Relaxed structures: Pm-3m YZn(111) on Pm-3m YPd3(111)

4 cells of YZn(111) on 3 of YPd3(111), with [1-10] along [1-21]; the film is strained by −0.5% and −0.5% in the plane and +0.5% along its normal. The learned potential PET-MAD placed the film on the substrate, for up to three pairs of terminations. DFT then relaxed up to 6 Å on each side of the interface, with the rest of the substrate held and the rest of the film rigid, and the same atoms of each slab alone.

The interface (45 Pd, 39 Y and 24 Zn atoms), relaxed in r2SCAN+rVV10:
108
Lattice="0 10.0012 0 -8.6613 -5.0006 0 0 0 35.84" pbc="T T F"
Y -2.886 -1.659 6.7
Y -5.773 3.341 6.7
Y 0.001 3.341 6.7
Pd -7.221 -4.163 6.809
Pd -5.776 -1.663 6.809
Pd -7.223 0.841 6.809
Pd -4.334 0.837 6.809
Pd -1.449 0.841 6.809
Pd -2.888 3.338 6.809
Pd -4.336 5.841 6.809
Pd -1.446 5.838 6.809
Pd -0.001 8.339 6.809
Pd -7.231 -2.491 9.09
Pd -4.321 -2.489 9.089
Y -5.779 0.002 9.109
Pd -2.891 -0.01 9.09
Y -0.005 0.002 9.109
Pd -7.208 2.512 9.089
Pd -4.343 2.51 9.09
Pd -1.433 2.512 9.089
Pd -5.778 4.99 9.09
Y -2.892 5.003 9.109
Pd -0.003 4.99 9.09
Pd -1.456 7.51 9.09
Y -5.774 -3.334 11.446
Pd -7.218 -0.833 11.446
Pd -4.331 -0.833 11.446
Pd -1.444 -0.833 11.446
Pd -5.774 1.667 11.446
Y -2.887 1.667 11.446
Pd 0 1.667 11.446
Pd -7.218 4.167 11.446
Pd -4.331 4.167 11.446
Pd -1.444 4.167 11.446
Pd -2.887 6.667 11.446
Y 0 6.668 11.446
Pd -7.212 -4.151 13.807
Pd -5.79 -1.673 13.789
Y -2.889 -1.666 13.816
Pd -7.241 0.834 13.809
Pd -4.318 0.841 13.76
Pd -1.447 0.847 13.794
Y -5.773 3.334 13.836
Pd -2.878 3.317 13.808
Y -0.003 3.332 13.829
Pd -4.344 5.844 13.764
Pd -1.434 5.829 13.791
Pd -0.002 8.318 13.766
Y -5.684 0.051 15.967
Y -2.971 5.05 15.974
Y -0.007 9.901 15.977
Pd -4.429 -2.502 16.19
Pd -2.841 0.078 16.197
Pd -7.238 2.419 16.237
Pd -4.231 2.514 16.236
Pd -5.836 5.065 16.223
Pd -1.39 7.411 16.193
Pd -7.242 -2.514 16.288
Pd -8.625 -0.02 16.294
Pd -1.429 2.527 16.306
Zn -5.752 3.351 18.096
Zn -5.821 -1.723 18.268
Zn -1.507 0.888 18.282
Zn -1.35 5.829 18.27
Y -2.896 8.309 18.512
Y -7.223 0.926 18.904
Y -2.921 3.3 18.924
Y -7.147 5.821 18.91
Zn -4.308 0.758 19.787
Zn -0.07 8.379 19.836
Zn -8.638 -1.655 19.933
Zn -4.281 5.861 19.876
Y -5.716 -1.645 21.107
Y -1.459 0.798 21.114
Y -5.765 3.335 21.079
Y -1.466 5.875 21.113
Zn -7.205 -4.144 22.08
Zn -7.22 0.824 22.097
Zn -2.874 3.356 22.09
Zn -2.873 8.337 22.067
Y -8.653 -1.67 23.103
Y -4.329 0.857 23.095
Y -8.63 3.343 23.096
Y -4.341 5.814 23.099
Zn -5.765 -1.664 24.119
Zn -1.435 0.836 24.119
Zn -5.765 3.336 24.119
Zn -1.435 5.837 24.119
Y -7.211 0.835 25.121
Y -2.88 3.335 25.121
Y -7.211 5.836 25.121
Y -2.88 8.336 25.121
Zn -8.651 -1.663 26.182
Zn -4.32 0.838 26.182
Zn -8.651 3.338 26.182
Zn -4.32 5.838 26.182
Y -5.765 -1.665 27.207
Y -1.434 0.836 27.207
Y -5.765 3.336 27.207
Y -1.434 5.836 27.207
Zn -7.208 0.835 28.255
Zn -2.878 3.335 28.255
Zn -7.208 5.835 28.255
Zn -2.878 8.336 28.255
Y -8.655 -1.662 29.156
Y -4.324 0.838 29.156
Y -8.655 3.338 29.156
Y -4.324 5.839 29.156

The strained slab of Pm-3m YZn(111) alone (24 Y and 24 Zn atoms), relaxed in r2SCAN+rVV10:
48
Lattice="0 10.0012 0 -8.6613 -5.0006 0 0 0 24" pbc="T T F"
Zn -5.765 -1.656 6.565
Zn -1.435 0.845 6.565
Zn -5.765 3.345 6.565
Zn -1.435 5.845 6.565
Y -7.212 -4.161 7.274
Y -2.882 -1.66 7.274
Y -7.212 0.84 7.274
Y -2.882 3.34 7.274
Zn -8.655 -1.659 8.099
Zn -4.324 0.841 8.099
Zn -8.655 3.342 8.099
Zn -4.324 5.842 8.099
Y -5.768 -1.658 9.343
Y -1.437 0.843 9.343
Y -5.768 3.343 9.343
Y -1.437 5.843 9.343
Zn -7.212 -4.159 10.343
Zn -2.882 -1.659 10.343
Zn -7.212 0.841 10.343
Zn -2.882 3.342 10.343
Y -8.652 -1.653 11.366
Y -4.322 0.848 11.366
Y -8.652 3.348 11.366
Y -4.322 5.848 11.366
Zn -5.767 -1.654 12.387
Zn -1.436 0.846 12.387
Zn -5.767 3.346 12.387
Zn -1.436 5.846 12.387
Y -7.212 -4.156 13.389
Y -2.882 -1.655 13.389
Y -7.212 0.845 13.389
Y -2.882 3.345 13.389
Zn -8.652 -1.653 14.45
Zn -4.322 0.847 14.45
Zn -8.652 3.348 14.45
Zn -4.322 5.848 14.45
Y -5.766 -1.655 15.475
Y -1.436 0.846 15.475
Y -5.766 3.346 15.475
Y -1.436 5.846 15.475
Zn -7.21 -4.156 16.523
Zn -2.879 -1.656 16.523
Zn -7.21 0.845 16.523
Zn -2.879 3.345 16.523
Y -8.656 -1.652 17.424
Y -4.325 0.848 17.424
Y -8.656 3.348 17.424
Y -4.325 5.848 17.424

The interface (45 Pd, 39 Y and 24 Zn atoms), relaxed in r2SCAN+rVV10:
108
Lattice="0 10.0012 0 -8.6613 -5.0006 0 0 0 35.84" pbc="T T F"
Y -2.886 -1.659 6.714
Y -5.773 3.341 6.714
Y 0.001 3.341 6.714
Pd -7.221 -4.163 6.823
Pd -5.776 -1.663 6.823
Pd -7.223 0.841 6.823
Pd -4.334 0.837 6.823
Pd -1.449 0.841 6.823
Pd -2.888 3.338 6.823
Pd -4.336 5.841 6.823
Pd -1.446 5.838 6.823
Pd -0.001 8.339 6.823
Pd -7.231 -2.491 9.104
Pd -4.321 -2.489 9.104
Y -5.779 0.002 9.123
Pd -2.891 -0.01 9.104
Y -0.005 0.002 9.123
Pd -7.208 2.512 9.104
Pd -4.343 2.51 9.104
Pd -1.433 2.512 9.104
Pd -5.778 4.99 9.104
Y -2.892 5.003 9.123
Pd -0.003 4.99 9.104
Pd -1.456 7.51 9.104
Y -5.774 -3.334 11.46
Pd -7.218 -0.833 11.46
Pd -4.331 -0.833 11.46
Pd -1.444 -0.833 11.46
Pd -5.774 1.667 11.46
Y -2.887 1.667 11.46
Pd 0 1.667 11.46
Pd -7.218 4.167 11.46
Pd -4.331 4.167 11.46
Pd -1.444 4.167 11.46
Pd -2.887 6.667 11.46
Y 0 6.668 11.46
Y -2.886 8.334 13.706
Pd -5.789 -1.668 13.804
Pd -7.24 0.846 13.824
Pd -4.358 0.835 13.832
Pd -1.437 0.845 13.808
Y -5.774 3.332 13.78
Pd -2.89 3.306 13.827
Pd -8.647 3.356 13.835
Pd -7.196 5.842 13.83
Pd -4.32 5.809 13.833
Pd -1.438 5.819 13.804
Y -0.001 3.33 13.878
Y -8.63 -4.856 16.092
Y -5.917 -0.054 16.081
Pd -2.926 -0.078 16.094
Y -2.774 4.897 16.087
Pd -4.249 7.499 16.09
Pd -1.487 7.561 16.088
Pd -4.383 2.453 16.235
Pd -7.225 2.563 16.235
Pd -5.706 4.975 16.238
Pd -6.983 -2.612 16.266
Pd -1.657 2.347 16.266
Pd -0.021 5.251 16.257
Y -0.01 3.336 18.232
Zn -5.771 3.334 18.304
Y -3.904 0.779 18.387
Y -4.512 6.252 18.394
Y -0.263 7.958 18.382
Zn -1.202 0.767 19.215
Zn -5.88 -1.441 19.256
Zn -1.61 5.645 19.272
Y -7.08 1.006 20.197
Y -3.111 3.369 20.183
Y -7.155 5.64 20.184
Y -2.878 -1.652 20.473
Zn -8.657 -1.644 21.224
Zn -4.331 0.842 21.417
Zn -4.323 5.845 21.402
Zn 0 8.352 21.414
Y -1.42 0.928 22.244
Y -5.852 -1.679 22.255
Y -5.773 3.342 22.329
Y -1.392 5.785 22.252
Zn -7.202 0.837 23.282
Zn -2.909 3.347 23.279
Zn -7.233 5.812 23.284
Zn -2.894 -1.67 23.373
Y -4.333 0.837 24.356
Y -0.002 3.337 24.356
Y -4.333 5.837 24.356
Y -0.002 8.338 24.356
Zn -5.774 -1.662 25.384
Zn -1.443 0.838 25.384
Zn -5.774 3.338 25.384
Zn -1.443 5.838 25.384
Y -7.221 -4.165 26.38
Y -2.89 -1.665 26.38
Y -7.221 0.836 26.38
Y -2.89 3.336 26.38
Zn -4.333 0.839 27.551
Zn -0.002 3.339 27.551
Zn -4.333 5.839 27.551
Zn -0.002 8.339 27.551
Y -5.777 -1.663 28.485
Y -1.446 0.837 28.485
Y -5.777 3.337 28.485
Y -1.446 5.837 28.485
Zn -7.221 -4.164 29.131
Zn -2.89 -1.664 29.131
Zn -7.221 0.836 29.131
Zn -2.89 3.337 29.131

The strained slab of Pm-3m YZn(111) alone (24 Y and 24 Zn atoms), relaxed in r2SCAN+rVV10:
48
Lattice="0 10.0012 0 -8.6613 -5.0006 0 0 0 24" pbc="T T F"
Y -4.336 0.863 6.572
Y -8.643 3.349 6.573
Y -0.025 3.29 6.571
Y -4.365 5.795 6.571
Zn -5.781 -1.671 7.482
Zn -1.457 0.823 7.509
Zn -5.785 3.327 7.521
Zn -1.453 5.829 7.48
Y -7.226 -4.164 8.589
Y -2.898 -1.674 8.563
Y -7.231 0.819 8.57
Y -2.892 3.337 8.586
Zn -4.337 0.835 9.572
Zn -0.008 3.335 9.573
Zn -4.336 5.837 9.574
Zn -0.006 8.335 9.572
Y -5.78 -1.663 10.632
Y -1.452 0.834 10.633
Y -5.783 3.333 10.634
Y -1.449 5.839 10.63
Zn -7.228 -4.172 11.625
Zn -2.897 -1.669 11.618
Zn -7.227 0.832 11.621
Zn -2.899 3.331 11.624
Y -4.342 0.831 12.655
Y -0.012 3.331 12.655
Y -4.342 5.831 12.655
Y -0.012 8.332 12.655
Zn -5.783 -1.669 13.683
Zn -1.452 0.832 13.683
Zn -5.783 3.332 13.683
Zn -1.452 5.832 13.683
Y -7.23 -4.171 14.678
Y -2.899 -1.671 14.678
Y -7.23 0.83 14.678
Y -2.899 3.33 14.678
Zn -4.342 0.832 15.85
Zn -0.011 3.333 15.85
Zn -4.342 5.833 15.85
Zn -0.011 8.333 15.85
Y -5.786 -1.67 16.784
Y -1.455 0.831 16.784
Y -5.786 3.331 16.784
Y -1.455 5.831 16.784
Zn -7.23 -4.17 17.43
Zn -2.899 -1.67 17.43
Zn -7.23 0.83 17.43
Zn -2.899 3.331 17.43
